Relaxed crystal structures

SmMnSi (P4/nmm), relaxed in r2SCAN:
{"group": "P4/nmm", "origin": 2, "cell": {"a": 4.083, "c": 7.294}, "sites": [["Sm", "2c", 0.25, 0.25, 0.3471], ["Mn", "2a", 0.75, 0.25, 0], ["Si", "2c", 0.25, 0.25, 0.7862]]}

MnGaGe (P4/nmm), relaxed in r2SCAN:
{"group": "P4/nmm", "origin": 2, "cell": {"a": 4.055, "c": 5.904}, "sites": [["Ga", "2c", 0.25, 0.25, 0.2995], ["Mn", "2a", 0.75, 0.25, 0], ["Ge", "2c", 0.25, 0.25, 0.7227]]}

MnGa2As3 (Imm2), relaxed in r2SCAN:
{"group": "Imm2", "cell": {"a": 3.982, "b": 12.118, "c": 5.723}, "sites": [["Mn", "2a", 0, 0, 0], ["Ga", "4d", 0, 0.3318, 0.0014], ["As", "2b", 0, 0.5, 0.245], ["As", "4d", 0, 0.167, 0.2526]]}

MnGa2N3 (Imm2), relaxed in r2SCAN:
{"group": "Imm2", "cell": {"a": 3.177, "b": 9.712, "c": 4.494}, "sites": [["Mn", "2a", 0, 0, 0], ["Ga", "4d", 0, 0.3316, 0.0041], ["N", "2b", 0, 0.5, 0.2504], ["N", "4d", 0, 0.1693, 0.2573]]}

MnN (F-43m), relaxed in r2SCAN:
{"group": "F-43m", "cell": {"a": 4.443}, "sites": [["Mn", "4a", 0, 0, 0], ["N", "4c", 0.25, 0.25, 0.25]]}

LiMgMnTe3 (Cm), relaxed in r2SCAN:
{"group": "Im", "cell": {"a": 13.655, "b": 4.516, "c": 6.163, "beta": 88.7}, "sites": [["Mn", "2a", 0, 0, 0], ["Li", "2a", 0.3384, 0, -0.0125], ["Mg", "2a", 0.6684, 0, -0.0099], ["Te", "2a", 0.4986, 0, 0.2626], ["Te", "2a", 0.1642, 0, 0.2258], ["Te", "2a", 0.837, 0, 0.2333]]}

MnCo2H3 (Immm), relaxed in r2SCAN:
{"group": "Immm", "cell": {"a": 2.767, "b": 8.152, "c": 3.633}, "sites": [["Mn", "2a", 0, 0, 0], ["Co", "4g", 0, 0.3366, 0], ["H", "2c", 0.5, 0.5, 0], ["H", "4h", 0, 0.313, 0.5]]}

ZrMnAl (Imma), relaxed in r2SCAN:
{"group": "Imma", "cell": {"a": 5.307, "b": 5.34, "c": 7.362}, "sites": [["Zr", "4e", 0, 0.25, 0.1268], ["Mn", "4b", 0, 0, 0.5], ["Al", "4d", 0.25, 0.25, 0.75]]}

ZrMnAl (P63/mmc), relaxed in r2SCAN:
{"group": "P6_3/mmc", "cell": {"a": 4.514, "c": 6.067}, "sites": [["Zr", "2a", 0, 0, 0], ["Mn", "2d", "1/3", "2/3", 0.75], ["Al", "2c", "1/3", "2/3", 0.25]]}

TiMnAl (Imma), relaxed in r2SCAN:
{"group": "Imma", "cell": {"a": 5.068, "b": 5.144, "c": 7.069}, "sites": [["Ti", "4e", 0, 0.25, 0.1261], ["Mn", "4b", 0, 0, 0.5], ["Al", "4d", 0.25, 0.25, 0.75]]}

TiMnGa (Imma), relaxed in r2SCAN:
{"group": "Imma", "cell": {"a": 5.045, "b": 5.072, "c": 7.019}, "sites": [["Ti", "4e", 0, 0.25, 0.1277], ["Mn", "4b", 0, 0, 0.5], ["Ga", "4d", 0.25, 0.25, 0.75]]}

HfTiMn2Al2 (Imm2), relaxed in r2SCAN:
{"group": "Imm2", "cell": {"a": 5.174, "b": 5.135, "c": 7.225}, "sites": [["Ti", "2a", 0, 0, 0.126], ["Hf", "2b", 0, 0.5, 0.8733], ["Mn", "4d", 0, 0.2408, 0.5084], ["Al", "4c", 0.2532, 0, 0.763]]}

Ti2Mn2BeSi (C2/m), relaxed in r2SCAN:
{"group": "I2/m", "cell": {"a": 4.718, "b": 4.931, "c": 6.736, "beta": 90.92}, "sites": [["Ti", "4i", 0.7486, 0, 0.3738], ["Mn", "4e", 0.25, 0.25, 0.25], ["Be", "2a", 0, 0, 0], ["Si", "2d", 0.5, 0, 0]]}

TiMnCuBe3 (R3m), relaxed in r2SCAN:
{"group": "R3m", "cell": {"a": 4.506, "c": 10.971}, "sites": [["Cu", "3a", 0, 0, 0], ["Ti", "3a", 0, 0, 0.3753], ["Mn", "3a", 0, 0, 0.6223], ["Be", "9b", 0.4988, 0.5012, 0.4999]]}

ZrMnCuBe3 (R3m), relaxed in r2SCAN:
{"group": "R3m", "cell": {"a": 4.661, "c": 11.227}, "sites": [["Cu", "3a", 0, 0, 0], ["Zr", "3a", 0, 0, 0.3756], ["Mn", "3a", 0, 0, 0.6253], ["Be", "9b", 0.4965, 0.5035, 0.5002]]}

NbMnNiBe3 (R3m), relaxed in r2SCAN:
{"group": "R3m", "cell": {"a": 4.504, "c": 10.978}, "sites": [["Ni", "3a", 0, 0, 0], ["Nb", "3a", 0, 0, 0.374], ["Mn", "3a", 0, 0, 0.6178], ["Be", "9b", 0.4986, 0.5014, 0.5]]}

TiMnCuBe3 (P63mc), relaxed in r2SCAN:
{"group": "P6_3mc", "cell": {"a": 4.494, "c": 7.348}, "sites": [["Cu", "2a", 0, 0, 0], ["Ti", "2b", "1/3", "2/3", 0.0635], ["Mn", "2b", "1/3", "2/3", 0.4242], ["Be", "6c", 0.8297, 0.1703, 0.25]]}

TiMnCuBe3 (R3m), relaxed in r2SCAN:
{"group": "R3m", "cell": {"a": 4.481, "c": 11.287}, "sites": [["Mn", "3a", 0, 0, 0], ["Ti", "3a", 0, 0, 0.3789], ["Cu", "3a", 0, 0, 0.6161], ["Be", "9b", 0.5003, 0.4997, 0.4998]]}
